Relaxed structures: GaAs0.0625Sb0.9375/In0.5Al0.5As on InP(001)

Each layer is strained to the substrate's lattice, and an alloy is one quasirandom cell.

A superlattice of the two layers (Al12As26Ga24In12Sb22), relaxed in r2SCAN:
96
Lattice="8.3226 0 0 0 8.3226 0 0 0 36.3331" pbc="T T T"
Ga 4.172 4.182 0.796
Ga 8.313 4.179 0.755
Ga 0.068 8.309 0.84
Ga 4.095 8.311 0.853
Sb 2.071 4.183 2.324
As 2.078 8.306 2.302
Sb 6.246 0 2.36
Sb 6.253 4.162 2.358
Ga 2.077 1.984 3.778
Ga 2.077 6.345 3.812
Ga 6.245 2.08 3.917
Ga 6.245 6.243 3.918
Sb 0.033 2.063 5.432
Sb 4.129 2.064 5.426
Sb 0.025 6.262 5.444
Sb 4.137 6.261 5.438
Ga 0.002 0.003 7.026
Ga 4.159 0.003 7.025
Ga 0.02 4.16 7
Ga 4.143 4.16 6.998
Sb 2.079 0 8.592
Sb 6.244 0.002 8.589
Sb 2.082 4.162 8.593
Sb 6.243 4.161 8.587
Ga 2.079 2.08 10.157
Ga 6.245 2.066 10.179
Ga 2.079 6.244 10.159
Ga 6.245 6.259 10.181
Sb 0.017 2.061 11.749
Sb 4.146 2.053 11.737
Sb 4.145 6.27 11.743
Sb 0.018 6.263 11.755
Ga 0.003 4.158 13.29
Ga 4.159 4.158 13.256
Ga 0.097 0.004 13.38
Ga 4.069 0.004 13.377
Sb 2.099 4.152 14.838
Sb 6.224 4.158 14.835
As 2.085 0.011 14.864
Sb 6.243 0.003 14.86
Ga 2.1 6.328 16.314
Ga 2.102 1.997 16.359
Ga 6.224 2.087 16.419
Ga 6.222 6.235 16.407
Sb 0.008 2.137 17.932
Sb 0.024 6.185 17.891
Sb 4.158 2.054 18.004
Sb 4.137 6.267 17.964
Al 0.004 4.18 19.578
Al 4.152 4.179 19.564
Al 4.178 8.303 19.628
In 8.294 8.303 19.646
As 2.083 4.163 20.912
As 6.234 4.256 20.947
As 2.191 0 21.045
As 6.12 8.227 21.125
In 6.204 2.129 22.536
Al 6.206 6.194 22.507
In 2.123 2.121 22.559
In 2.12 6.203 22.559
As 8.203 6.231 23.931
As 8.319 2.08 24.059
As 4.288 6.117 24.052
As 4.17 2.189 24.181
Al 4.196 4.193 25.578
In 8.281 4.196 25.578
In 4.201 8.279 25.571
In 8.277 8.277 25.57
As 2.186 4.275 26.984
As 6.126 4.163 27.102
As 2.078 8.214 27.1
As 6.239 -0.001 27.218
In 2.119 2.12 28.506
Al 6.207 2.116 28.507
Al 2.115 6.205 28.496
Al 6.209 6.208 28.5
As 8.319 6.115 29.791
As 8.211 2.199 29.908
As 4.167 6.233 29.916
As 4.28 2.086 30.032
Al 4.202 4.195 31.347
Al 8.278 4.197 31.331
Al 4.197 8.286 31.326
In 8.283 8.283 31.285
As 2.076 4.168 32.607
As 2.171 8.322 32.681
As 6.244 4.279 32.782
As 6.148 8.203 32.817
In 2.098 2.105 34.216
In 2.097 6.224 34.228
In 6.228 2.075 34.259
Al 6.227 6.247 34.296
As 8.253 6.263 35.728
As 0.021 2.063 35.801
As 4.142 2.079 35.837
As 4.233 6.25 35.763
